Relaxed structures from a DFT study of S on Si's site at the triple Shockley stacking fault (5,3) on (0001) in SiC (P63mc); 4H polytype

They can include metastable forms, forms that only their symmetry keeps from distorting, and reference structures, such as a clean host or a free molecule. Many lattices were held, and may come from another functional. Learned potentials proposed many of the starting structures, and made any amorphous part.

A periodic cell with the fault and a point defect at one site (144 C, 1 S and 143 Si atoms), relaxed in r2SCAN:
288
Lattice="9.2277 -5.3276 0 0 10.6552 0 -1.538 -0.8879 30.1988" pbc="T T T"
Si 4.614 -2.659 0
Si 7.695 -2.665 0
Si 7.687 2.662 0.001
Si 0.005 5.325 0
Si 6.149 5.325 0
Si 1.54 7.996 0
C 3.077 0.046 1.815
C 1.579 2.641 1.815
C 4.574 2.641 1.816
C 7.713 -2.669 1.897
C 4.609 -2.641 1.897
C -0.004 -0.002 1.893
C 6.158 -0.003 1.893
C 7.668 2.658 1.897
C 0.018 5.312 1.897
C 3.077 5.334 1.893
C 6.136 5.312 1.897
C 1.545 8.014 1.897
S 3.076 1.776 2.35
Si 6.153 -3.551 2.535
Si 1.524 -0.869 2.549
Si 4.63 -0.869 2.549
Si 7.7 -0.893 2.539
Si 0.009 1.754 2.548
Si 6.144 1.754 2.549
Si 1.562 4.444 2.548
Si 4.591 4.444 2.549
Si 7.681 4.435 2.538
Si 0.001 7.104 2.535
Si 3.077 7.115 2.538
C 6.152 -3.551 4.413
C 1.544 -0.874 4.422
C 4.609 -0.874 4.422
C 7.693 -0.889 4.418
C 0.015 1.774 4.422
C 6.138 1.774 4.423
C 1.547 4.429 4.422
C 4.605 4.429 4.422
C 7.688 4.439 4.418
C 0.001 7.104 4.413
C 3.077 7.107 4.418
C 3.076 1.776 4.892
Si 7.693 -4.438 5.058
Si 3.076 -1.768 5.065
Si 6.15 -1.773 5.058
Si 1.547 0.894 5.136
Si 4.605 0.893 5.136
Si 7.687 0.89 5.058
Si 0.007 3.549 5.065
Si 3.076 3.542 5.136
Si 6.146 3.548 5.065
Si 1.539 6.213 5.058
Si 4.614 6.213 5.058
Si 0.003 8.882 5.058
C 7.681 -4.441 6.946
C 6.157 -1.782 6.946
C 7.698 0.886 6.946
C 1.535 6.224 6.946
C 4.616 6.224 6.946
C -0.006 8.873 6.946
C 3.075 -1.768 6.955
C 1.483 0.856 7.015
C 4.668 0.856 7.015
C 0.006 3.548 6.955
C 6.145 3.548 6.956
C 3.075 3.615 7.015
Si 3.075 1.776 7.497
Si 6.151 -3.552 7.574
Si 1.524 -0.896 7.602
Si 4.627 -0.896 7.602
Si 7.692 -0.89 7.575
Si -0.014 1.768 7.602
Si 6.164 1.768 7.602
Si 7.686 4.438 7.575
Si 1.538 4.455 7.602
Si 4.613 4.455 7.602
Si -0.001 7.103 7.574
Si 3.075 7.107 7.575
C 3.075 1.775 9.441
C 6.151 -3.552 9.463
C 1.537 -0.899 9.479
C 4.612 -0.899 9.479
C 7.685 -0.887 9.462
C -0.01 1.781 9.479
C 6.16 1.781 9.48
C 1.527 4.444 9.479
C 4.622 4.444 9.48
C 7.692 4.441 9.462
C -0.001 7.103 9.463
C 3.075 7.099 9.462
Si 4.611 -2.669 10.095
Si 7.685 -2.661 10.095
Si 0.001 0.001 10.091
Si 3.075 0.006 10.083
Si 6.149 0.001 10.091
Si 1.543 2.66 10.083
Si 4.606 2.66 10.083
Si 7.692 2.667 10.095
Si -0.006 5.328 10.095
Si 3.075 5.325 10.091
Si 6.155 5.328 10.095
Si 1.538 7.986 10.095
C 4.613 -2.668 11.98
C 7.686 -2.662 11.98
C -0.001 0 11.979
C 3.075 0 11.975
C 6.151 0 11.979
C 1.538 2.663 11.975
C 4.612 2.663 11.975
C 7.692 2.665 11.98
C -0.004 5.329 11.98
C 3.075 5.327 11.979
C 6.154 5.329 11.98
C 1.537 7.987 11.98
Si 7.69 -4.439 12.602
Si 3.075 -1.776 12.598
Si 6.149 -1.776 12.602
Si 1.539 0.888 12.598
Si 4.611 0.888 12.598
Si 7.688 0.889 12.602
Si 3.075 3.549 12.598
Si 0 3.551 12.597
Si 6.15 3.551 12.598
Si 1.537 6.213 12.602
Si 4.614 6.213 12.602
Si 0.001 8.879 12.602
C 7.69 -4.44 14.489
C 3.075 -1.776 14.487
C 6.15 -1.776 14.489
C 1.538 0.887 14.487
C 4.613 0.887 14.487
C 7.688 0.888 14.489
C -0.001 3.551 14.486
C 3.075 3.551 14.487
C 6.151 3.551 14.487
C 1.537 6.214 14.488
C 4.614 6.214 14.489
C 0 8.879 14.489
Si 6.151 -3.552 15.109
Si 1.538 -0.888 15.108
Si 4.613 -0.888 15.108
Si 7.689 -0.888 15.108
Si 0 1.776 15.108
Si 3.075 1.775 15.108
Si 6.15 1.776 15.108
Si 1.538 4.438 15.108
Si 4.613 4.438 15.108
Si 7.689 4.439 15.108
Si 0 7.103 15.109
Si 3.075 7.103 15.108
C 6.152 -3.552 16.996
C 1.538 -0.888 16.996
C 4.613 -0.888 16.996
C 7.69 -0.888 16.995
C 0 1.775 16.996
C 3.076 1.775 16.995
C 6.151 1.776 16.996
C 1.538 4.439 16.995
C 4.614 4.439 16.996
C 7.69 4.439 16.996
C 0 7.103 16.996
C 3.076 7.103 16.995
Si 4.614 -2.664 17.621
Si 7.69 -2.664 17.621
Si 0 -0.001 17.621
Si 3.076 -0.001 17.622
Si 6.152 0 17.621
Si 1.538 2.663 17.622
Si 4.613 2.663 17.622
Si 7.689 2.663 17.621
Si 0 5.327 17.621
Si 3.076 5.327 17.621
Si 6.152 5.327 17.621
Si 1.538 7.991 17.621
C 4.613 -2.664 19.514
C 7.69 -2.664 19.514
C 0 -0.001 19.514
C 3.076 -0.001 19.514
C 6.151 -0.001 19.514
C 1.538 2.663 19.514
C 4.614 2.663 19.514
C 7.69 2.663 19.514
C 0 5.327 19.513
C 3.076 5.327 19.513
C 6.152 5.327 19.514
C 1.538 7.991 19.514
Si 6.151 -3.552 20.133
Si 1.537 -0.889 20.133
Si 4.614 -0.889 20.133
Si 7.689 -0.889 20.133
Si 0 1.775 20.133
Si 3.076 1.775 20.133
Si 6.152 1.775 20.133
Si 1.538 4.439 20.133
Si 4.614 4.439 20.133
Si 7.689 4.439 20.133
Si 0 7.102 20.133
Si 3.076 7.102 20.133
C 6.151 -3.552 22.02
C 1.537 -0.889 22.02
C 4.613 -0.889 22.02
C 7.689 -0.889 22.02
C -0.001 1.775 22.02
C 3.076 1.775 22.02
C 6.152 1.775 22.02
C 1.537 4.439 22.02
C 4.614 4.439 22.02
C 7.689 4.439 22.02
C 0 7.102 22.019
C 3.075 7.102 22.02
Si 7.688 -4.44 22.641
Si 3.076 -1.778 22.641
Si 6.151 -1.777 22.642
Si 1.538 0.887 22.64
Si 4.614 0.887 22.641
Si 7.689 0.887 22.641
Si -0.001 3.552 22.641
Si 3.076 3.552 22.641
Si 6.152 3.551 22.641
Si 1.537 6.215 22.641
Si 4.613 6.215 22.641
Si -0.001 8.877 22.641
C 7.688 -4.44 24.528
C 3.077 -1.778 24.528
C 6.152 -1.777 24.529
C 1.538 0.887 24.527
C 4.616 0.888 24.528
C 7.69 0.887 24.529
C -0.001 3.553 24.528
C 3.077 3.553 24.528
C 6.152 3.551 24.529
C 1.538 6.215 24.529
C 4.614 6.215 24.529
C -0.001 8.877 24.528
Si -0.002 -0.002 25.149
Si 3.078 -0.002 25.149
Si 1.538 2.666 25.15
Si 4.616 -2.666 25.156
Si 7.69 -2.664 25.156
Si 6.154 -0.002 25.156
Si 4.615 2.664 25.156
Si 7.688 2.662 25.156
Si 0 5.33 25.156
Si 3.076 5.33 25.156
Si 6.15 5.326 25.156
Si 1.538 7.991 25.156
C -0.003 -0.002 27.039
C 3.081 -0.002 27.039
C 1.539 2.668 27.039
C 0.001 5.333 27.05
C 4.62 -2.666 27.05
C 7.692 -2.664 27.05
C 6.157 -0.003 27.05
C 4.614 2.663 27.05
C 7.686 2.661 27.05
C 3.077 5.333 27.05
C 6.148 5.325 27.05
C 1.539 7.993 27.05
Si 1.539 0.888 27.637
Si 7.686 -4.444 27.662
Si 3.083 -1.778 27.662
Si 6.155 -1.777 27.676
Si 4.619 0.884 27.662
Si 7.691 0.888 27.679
Si 0.003 3.558 27.662
Si 3.075 3.558 27.662
Si 6.15 3.55 27.676
Si 1.539 6.218 27.676
Si 4.615 6.216 27.679
Si -0.005 8.878 27.662
C 7.685 -4.446 29.548
C 3.085 -1.777 29.548
C 1.539 0.888 29.517
C 4.621 0.882 29.548
C 0.004 3.56 29.548
C 3.074 3.56 29.548
C -0.007 8.878 29.548
C 6.156 -1.777 29.568
C 7.691 0.888 29.572
C 6.15 3.55 29.568
C 1.539 6.22 29.568
C 4.615 6.216 29.572
Si 1.539 -0.892 30.122
Si -0.003 1.778 30.122
Si 3.081 1.778 30.123
Si 4.617 -0.889 30.194
Si 1.539 4.443 30.193
Si 7.688 4.439 30.193

A periodic cell with the fault and a point defect at one site (144 C, 1 S and 143 Si atoms), relaxed in r2SCAN:
288
Lattice="9.2277 -5.3276 0 0 10.6552 0 -1.538 -0.8879 30.1988" pbc="T T T"
Si 9.216 -5.313 0.002
Si 7.682 -2.666 0.016
Si 3.068 0.028 0.001
Si 6.152 -0.001 0.013
Si 9.224 0.006 0.016
Si 1.453 2.712 0.012
Si 4.585 2.655 0.001
Si 7.682 2.673 0.01
Si 3.057 5.328 0.002
Si 6.14 5.329 0.007
Si 1.529 7.999 0.007
Si 4.601 7.991 0.01
C 1.203 2.856 1.757
C 4.59 -2.676 1.904
C 7.606 -2.677 1.907
C -0.012 0.018 1.897
C 3.14 -0.008 1.946
C 6.16 -0.006 1.907
C 4.653 2.611 1.946
C 7.688 2.689 1.904
C 3.054 5.327 1.897
C 6.125 5.306 1.902
C -0.031 5.405 1.907
C 1.542 8.024 1.902
Si 6.112 -3.567 2.528
Si 1.514 -0.864 2.535
Si 4.662 -0.925 2.548
Si 7.699 -0.895 2.517
Si -0.042 1.818 2.488
Si 6.208 1.75 2.548
Si 4.581 4.446 2.534
Si 1.479 4.454 2.488
Si 7.681 4.451 2.525
Si -0.008 7.144 2.528
Si 3.061 7.104 2.525
S 3.276 1.659 2.619
C 6.153 -3.568 4.417
C 1.549 -0.89 4.412
C 4.638 -0.91 4.427
C 7.703 -0.897 4.412
C 3.158 1.727 4.42
C 0.007 1.774 4.396
C 6.183 1.764 4.427
C 1.542 4.432 4.396
C 4.62 4.429 4.412
C 7.697 4.436 4.413
C 0.014 7.108 4.417
C 3.081 7.097 4.413
Si 7.7 -4.445 5.039
Si 3.089 -1.787 5.047
Si 1.529 0.878 5.024
Si 0.013 3.543 5.035
Si 6.167 3.544 5.047
Si 3.079 3.563 5.024
Si 1.547 6.207 5.039
Si 4.619 6.21 5.048
Si 0.006 8.876 5.048
Si 6.175 -1.797 5.051
Si 4.681 0.848 5.075
Si 7.718 0.877 5.051
C 7.703 -4.449 6.935
C 3.089 -1.785 6.938
C 6.168 -1.789 6.942
C 1.56 0.886 6.917
C 7.708 0.878 6.942
C 0.011 3.543 6.932
C 3.087 3.531 6.917
C 6.164 3.542 6.938
C 1.551 6.205 6.935
C 4.623 6.204 6.938
C 0.013 8.874 6.939
C 4.64 0.871 6.953
Si 6.165 -3.564 7.564
Si 1.552 -0.894 7.557
Si 4.631 -0.905 7.571
Si 7.704 -0.898 7.565
Si 0.013 1.771 7.555
Si 3.095 1.763 7.559
Si 6.173 1.767 7.571
Si 1.547 4.428 7.555
Si 4.625 4.428 7.557
Si 7.702 4.433 7.563
Si 0.016 7.095 7.564
Si 3.086 7.093 7.563
C 6.162 -3.562 9.449
C 1.549 -0.892 9.444
C 0.013 1.767 9.443
C 3.088 1.767 9.444
C 1.55 4.43 9.443
C 4.621 4.43 9.445
C 7.7 4.432 9.449
C 0.012 7.097 9.449
C 3.086 7.096 9.449
C 4.625 -0.899 9.454
C 7.701 -0.896 9.45
C 6.165 1.769 9.454
Si 4.624 -2.674 10.079
Si 7.701 -2.673 10.075
Si 0.01 -0.007 10.075
Si 3.087 -0.008 10.076
Si 6.164 -0.008 10.079
Si 1.549 2.656 10.073
Si 4.625 2.656 10.076
Si 7.702 2.657 10.079
Si 0.012 5.32 10.075
Si 3.085 5.32 10.075
Si 6.161 5.319 10.076
Si 1.549 7.986 10.075
C 4.622 -2.671 11.965
C 7.698 -2.671 11.962
C 0.008 -0.005 11.962
C 3.084 -0.005 11.963
C 6.16 -0.006 11.965
C 1.546 2.658 11.961
C 4.621 2.658 11.963
C 7.698 2.658 11.965
C 0.009 5.322 11.962
C 3.083 5.322 11.962
C 6.158 5.321 11.962
C 1.546 7.987 11.962
Si 7.697 -4.446 12.59
Si 3.083 -1.781 12.591
Si 6.159 -1.782 12.591
Si 1.545 0.883 12.59
Si 4.621 0.882 12.591
Si 7.698 0.882 12.591
Si 0.008 3.546 12.59
Si 3.083 3.546 12.59
Si 6.159 3.546 12.591
Si 1.545 6.211 12.59
Si 4.621 6.209 12.591
Si 0.008 8.875 12.591
C 7.694 -4.444 14.477
C 3.081 -1.779 14.478
C 6.157 -1.78 14.478
C 1.543 0.884 14.477
C 4.619 0.884 14.477
C 7.695 0.884 14.478
C 0.005 3.548 14.477
C 3.08 3.548 14.477
C 6.156 3.548 14.478
C 1.543 6.212 14.477
C 4.618 6.211 14.478
C 0.005 8.876 14.478
Si 6.156 -3.556 15.105
Si 1.542 -0.891 15.105
Si 4.618 -0.891 15.105
Si 7.694 -0.892 15.105
Si 0.004 1.772 15.104
Si 3.08 1.772 15.105
Si 6.156 1.772 15.105
Si 1.542 4.436 15.104
Si 4.618 4.436 15.105
Si 7.694 4.436 15.105
Si 0.004 7.1 15.105
Si 3.08 7.1 15.105
C 6.154 -3.554 16.991
C 1.54 -0.89 16.991
C 4.616 -0.89 16.991
C 7.692 -0.89 16.991
C 0.002 1.774 16.99
C 3.078 1.774 16.99
C 6.154 1.774 16.991
C 1.54 4.438 16.99
C 4.616 4.438 16.991
C 7.692 4.438 16.991
C 0.002 7.102 16.991
C 3.078 7.102 16.991
Si 4.615 -2.665 17.623
Si 7.691 -2.665 17.623
Si 0.002 -0.001 17.623
Si 3.077 -0.001 17.623
Si 6.153 -0.002 17.623
Si 1.539 2.662 17.623
Si 4.615 2.662 17.623
Si 7.691 2.662 17.623
Si 0.002 5.326 17.623
Si 3.077 5.326 17.623
Si 6.153 5.326 17.623
Si 1.539 7.99 17.623
C 4.612 -2.664 19.514
C 7.688 -2.664 19.515
C -0.002 0 19.514
C 3.074 0 19.515
C 6.15 0 19.514
C 1.536 2.664 19.514
C 4.612 2.664 19.514
C 7.688 2.663 19.514
C -0.002 5.327 19.515
C 3.074 5.328 19.514
C 6.15 5.327 19.515
C 1.536 7.991 19.514
Si 6.15 -3.552 20.141
Si 1.536 -0.888 20.141
Si 4.612 -0.888 20.141
Si 7.688 -0.888 20.141
Si -0.002 1.776 20.14
Si 3.074 1.776 20.14
Si 6.149 1.776 20.14
Si 1.536 4.44 20.14
Si 4.612 4.44 20.14
Si 7.688 4.439 20.14
Si -0.002 7.103 20.141
Si 3.074 7.104 20.14
C 6.146 -3.551 22.027
C 1.533 -0.887 22.027
C 4.608 -0.887 22.027
C 7.684 -0.887 22.026
C -0.005 1.777 22.026
C 3.071 1.777 22.027
C 6.145 1.776 22.025
C 1.533 4.441 22.026
C 4.608 4.441 22.026
C 7.684 4.44 22.026
C -0.006 7.104 22.026
C 3.07 7.106 22.025
Si 7.684 -4.439 22.654
Si 3.07 -1.774 22.655
Si 6.146 -1.774 22.654
Si 1.532 0.889 22.654
Si 4.608 0.889 22.655
Si 7.683 0.89 22.654
Si -0.005 3.553 22.654
Si 3.07 3.553 22.654
Si 6.146 3.552 22.653
Si 1.533 6.217 22.653
Si 4.607 6.218 22.653
Si -0.006 8.88 22.654
C 7.682 -4.438 24.539
C 3.068 -1.773 24.542
C 6.143 -1.773 24.54
C 1.531 0.89 24.54
C 4.606 0.89 24.542
C 7.68 0.892 24.539
C -0.007 3.555 24.539
C 3.069 3.553 24.54
C 6.144 3.552 24.539
C 1.532 6.219 24.539
C 4.604 6.219 24.539
C -0.007 8.882 24.54
Si 4.606 -2.661 25.175
Si 7.681 -2.661 25.17
Si -0.007 0.003 25.172
Si 3.067 0.003 25.177
Si 6.143 0.003 25.175
Si 1.53 2.665 25.172
Si 4.606 2.665 25.174
Si 7.683 2.668 25.173
Si -0.009 5.334 25.167
Si 3.067 5.329 25.173
Si 6.14 5.329 25.167
Si 1.531 7.994 25.174
C 4.604 -2.66 27.069
C 7.68 -2.66 27.058
C -0.01 0.004 27.064
C 3.063 0.006 27.072
C 6.142 0.004 27.069
C 1.528 2.667 27.064
C 4.604 2.665 27.068
C 7.682 2.672 27.068
C -0.011 5.34 27.053
C 3.063 5.327 27.068
C 6.133 5.328 27.053
C 1.531 7.996 27.068
Si 7.67 -4.441 27.677
Si 3.067 -1.771 27.695
Si 6.146 -1.774 27.694
Si 1.521 0.896 27.699
Si 4.603 0.891 27.695
Si 7.681 0.895 27.691
Si 3.065 3.55 27.693
Si -0.01 3.567 27.677
Si 6.141 3.558 27.689
Si 1.526 6.219 27.689
Si 4.602 6.217 27.691
Si -0.006 8.887 27.693
C 7.658 -4.45 29.539
C -0.008 3.583 29.539
C 3.064 -1.767 29.59
C 6.147 -1.774 29.58
C 1.503 0.907 29.599
C 4.599 0.892 29.59
C 7.679 0.9 29.576
C 3.065 3.546 29.589
C 6.14 3.557 29.576
C 1.527 6.221 29.576
C 4.597 6.218 29.576
C -0.002 8.89 29.589

A periodic cell with the fault and a point defect at one site (144 C, 1 S and 143 Si atoms), relaxed in r2SCAN:
288
Lattice="9.2277 -5.3276 0 0 10.6552 0 -1.538 -0.8879 30.1988" pbc="T T T"
Si 4.62 -2.658 0.003
Si 7.694 -2.658 0.009
Si 6.162 0.012 0.004
Si 4.657 2.688 0.041
Si 7.696 2.662 0.011
Si 0.009 5.328 0.003
Si 3.092 5.328 0.004
Si 6.154 5.332 0.011
Si 1.546 7.99 0.009
Si 0 10.654 0.007
C 4.766 2.751 1.839
C 7.684 -2.652 1.901
C 4.607 -2.637 1.898
C -0.01 -0.007 1.897
C 3.046 -0.029 1.912
C 6.168 0.014 1.897
C 1.499 2.65 1.912
C 7.732 2.653 1.902
C 0.021 5.307 1.898
C 3.097 5.333 1.897
C 6.165 5.368 1.902
C 1.546 7.978 1.902
Si 6.151 -3.533 2.523
Si 1.497 -0.914 2.543
Si 4.648 -0.869 2.53
Si 7.698 -0.884 2.523
Si -0.042 1.752 2.543
Si 6.15 1.809 2.498
Si 4.643 4.42 2.498
Si 7.68 4.433 2.516
Si 1.573 4.458 2.53
Si 0.017 7.092 2.523
Si 3.084 7.107 2.523
S 2.652 1.53 2.707
C 6.143 -3.546 4.412
C 1.525 -0.908 4.424
C 4.609 -0.884 4.408
C 7.688 -0.889 4.41
C -0.023 1.774 4.424
C 3.039 1.753 4.446
C 6.157 1.777 4.4
C 1.54 4.432 4.408
C 4.618 4.442 4.4
C 7.684 4.436 4.41
C 0.001 7.092 4.411
C 3.075 7.102 4.411
Si 7.671 -4.445 5.047
Si 3.069 -1.783 5.045
Si 6.152 -1.777 5.043
Si 4.641 0.884 5.028
Si 7.687 0.886 5.037
Si -0.009 3.548 5.045
Si 6.146 3.548 5.035
Si 3.087 3.576 5.027
Si 1.538 6.215 5.043
Si 4.611 6.213 5.037
Si -0.013 8.864 5.047
Si 1.488 0.858 5.06
C 7.676 -4.446 6.939
C 3.067 -1.781 6.936
C 6.142 -1.779 6.935
C 1.515 0.875 6.947
C 4.597 0.888 6.92
C 7.68 0.882 6.933
C -0.009 3.546 6.936
C 3.067 3.537 6.919
C 6.144 3.547 6.932
C 1.531 6.208 6.935
C 4.604 6.209 6.933
C -0.012 8.87 6.939
Si 6.14 -3.557 7.561
Si 1.525 -0.898 7.567
Si 4.603 -0.892 7.556
Si 7.681 -0.891 7.56
Si -0.015 1.77 7.567
Si 3.059 1.766 7.557
Si 6.142 1.774 7.555
Si 1.529 4.432 7.556
Si 4.607 4.432 7.555
Si 7.679 4.433 7.562
Si -0.01 7.095 7.561
Si 3.068 7.097 7.56
C 6.142 -3.555 9.447
C 4.606 -0.889 9.443
C 7.682 -0.892 9.447
C 3.067 1.771 9.443
C 6.142 1.771 9.442
C 1.532 4.434 9.443
C 4.604 4.434 9.442
C 7.681 4.435 9.448
C -0.008 7.098 9.447
C 3.068 7.1 9.447
C 1.529 -0.895 9.451
C -0.011 1.772 9.451
Si 4.606 -2.666 10.073
Si 7.68 -2.667 10.076
Si -0.009 -0.005 10.076
Si 3.067 -0.004 10.074
Si 6.145 -0.003 10.073
Si 1.53 2.659 10.074
Si 4.605 2.659 10.072
Si 7.681 2.659 10.073
Si -0.007 5.322 10.073
Si 3.069 5.324 10.073
Si 6.143 5.324 10.073
Si 1.53 7.986 10.076
C 4.608 -2.665 11.961
C 7.683 -2.666 11.963
C -0.006 -0.003 11.963
C 3.07 -0.002 11.961
C 6.146 -0.002 11.96
C 1.532 2.661 11.961
C 4.608 2.661 11.959
C 7.683 2.661 11.96
C -0.005 5.324 11.96
C 3.07 5.325 11.96
C 6.145 5.325 11.96
C 1.532 7.988 11.963
Si 7.684 -4.442 12.589
Si 3.07 -1.778 12.589
Si 6.146 -1.777 12.589
Si 1.532 0.886 12.589
Si 4.609 0.886 12.588
Si 7.685 0.885 12.588
Si -0.005 3.549 12.589
Si 3.071 3.55 12.588
Si 6.146 3.549 12.588
Si 1.533 6.213 12.589
Si 4.608 6.214 12.588
Si -0.006 8.877 12.589
C 7.686 -4.44 14.476
C 3.073 -1.776 14.476
C 6.148 -1.776 14.476
C 1.535 0.887 14.476
C 4.611 0.887 14.475
C 7.687 0.887 14.475
C -0.003 3.551 14.476
C 3.073 3.551 14.475
C 6.148 3.551 14.475
C 1.535 6.215 14.476
C 4.611 6.215 14.475
C -0.003 8.879 14.476
Si 6.149 -3.552 15.103
Si 1.535 -0.888 15.103
Si 4.611 -0.888 15.103
Si 7.687 -0.888 15.103
Si -0.003 1.775 15.103
Si 3.073 1.776 15.103
Si 6.149 1.775 15.102
Si 1.535 4.439 15.103
Si 4.611 4.439 15.102
Si 7.687 4.439 15.102
Si -0.003 7.103 15.103
Si 3.073 7.103 15.103
C 6.151 -3.551 16.989
C 1.537 -0.887 16.989
C 4.613 -0.887 16.989
C 7.689 -0.887 16.989
C -0.001 1.776 16.989
C 3.075 1.776 16.989
C 6.151 1.776 16.989
C 1.537 4.44 16.989
C 4.613 4.44 16.989
C 7.689 4.44 16.989
C -0.001 7.104 16.989
C 3.075 7.104 16.989
Si 4.614 -2.663 17.621
Si 7.69 -2.663 17.621
Si 0 0.001 17.621
Si 3.075 0.001 17.621
Si 6.152 0.001 17.621
Si 1.538 2.664 17.621
Si 4.614 2.665 17.621
Si 7.689 2.664 17.621
Si 0 5.328 17.621
Si 3.076 5.328 17.621
Si 6.152 5.328 17.621
Si 1.538 7.992 17.621
C 4.616 -2.663 19.512
C 7.692 -2.662 19.513
C 0.002 0.001 19.513
C 3.078 0.001 19.513
C 6.154 0.001 19.513
C 1.54 2.665 19.513
C 4.616 2.665 19.512
C 7.692 2.665 19.512
C 0.002 5.329 19.513
C 3.078 5.329 19.513
C 6.154 5.329 19.512
C 1.54 7.993 19.513
Si 6.154 -3.55 20.138
Si 1.54 -0.887 20.138
Si 4.616 -0.887 20.138
Si 7.692 -0.887 20.138
Si 0.002 1.777 20.138
Si 3.078 1.777 20.138
Si 6.154 1.777 20.138
Si 1.54 4.441 20.138
Si 4.616 4.441 20.138
Si 7.692 4.441 20.138
Si 0.002 7.105 20.138
Si 3.078 7.105 20.138
C 6.156 -3.55 22.024
C 1.541 -0.886 22.024
C 4.617 -0.887 22.024
C 7.693 -0.886 22.024
C 0.003 1.777 22.024
C 3.079 1.777 22.024
C 6.155 1.778 22.024
C 1.541 4.441 22.024
C 4.617 4.441 22.024
C 7.693 4.441 22.024
C 0.003 7.106 22.024
C 3.079 7.105 22.024
Si 7.694 -4.438 22.652
Si 3.079 -1.774 22.651
Si 6.155 -1.775 22.651
Si 1.542 0.89 22.652
Si 4.618 0.889 22.651
Si 7.694 0.89 22.651
Si 0.004 3.553 22.651
Si 3.079 3.553 22.651
Si 6.156 3.554 22.652
Si 1.541 6.217 22.651
Si 4.618 6.217 22.651
Si 0.004 8.881 22.652
C 7.696 -4.438 24.539
C 3.081 -1.774 24.538
C 6.158 -1.774 24.537
C 1.543 0.89 24.538
C 4.62 0.89 24.537
C 7.696 0.891 24.537
C 0.005 3.554 24.538
C 3.081 3.554 24.537
C 6.158 3.554 24.538
C 1.543 6.218 24.537
C 4.62 6.218 24.537
C 0.005 8.882 24.539
Si 4.62 -2.661 25.17
Si 7.695 -2.662 25.17
Si 0.006 0.003 25.172
Si 3.082 0.003 25.17
Si 6.159 0.002 25.167
Si 1.544 2.666 25.17
Si 4.62 2.666 25.169
Si 7.696 2.666 25.171
Si 0.006 5.33 25.17
Si 3.082 5.332 25.167
Si 6.158 5.33 25.171
Si 1.543 7.994 25.17
C 4.62 -2.659 27.063
C 7.696 -2.662 27.063
C 0.009 0.004 27.067
C 3.083 0.003 27.062
C 6.162 0.002 27.056
C 1.545 2.667 27.062
C 4.621 2.666 27.058
C 7.697 2.667 27.065
C 0.008 5.329 27.063
C 3.084 5.334 27.056
C 6.159 5.331 27.065
C 1.544 7.995 27.063
Si 7.697 -4.437 27.69
Si 3.082 -1.771 27.686
Si 6.159 -1.771 27.686
Si 1.55 0.894 27.691
Si 4.625 0.89 27.685
Si 7.697 0.889 27.687
Si 0.008 3.553 27.686
Si 3.084 3.559 27.685
Si 6.156 3.553 27.689
Si 1.546 6.218 27.687
Si 4.62 6.22 27.687
Si 0.007 8.882 27.69
C 7.702 -4.435 29.583
C 3.081 -1.769 29.578
C 6.16 -1.773 29.573
C 1.562 0.901 29.585
C 4.63 0.885 29.557
C 7.701 0.889 29.573
C 0.009 3.55 29.578
C 3.083 3.565 29.556
C 6.156 3.553 29.573
C 1.546 6.219 29.573
C 4.622 6.223 29.573
C 0.011 8.886 29.583
Si 1.55 -0.865 30.186
Si 0.027 1.773 30.186
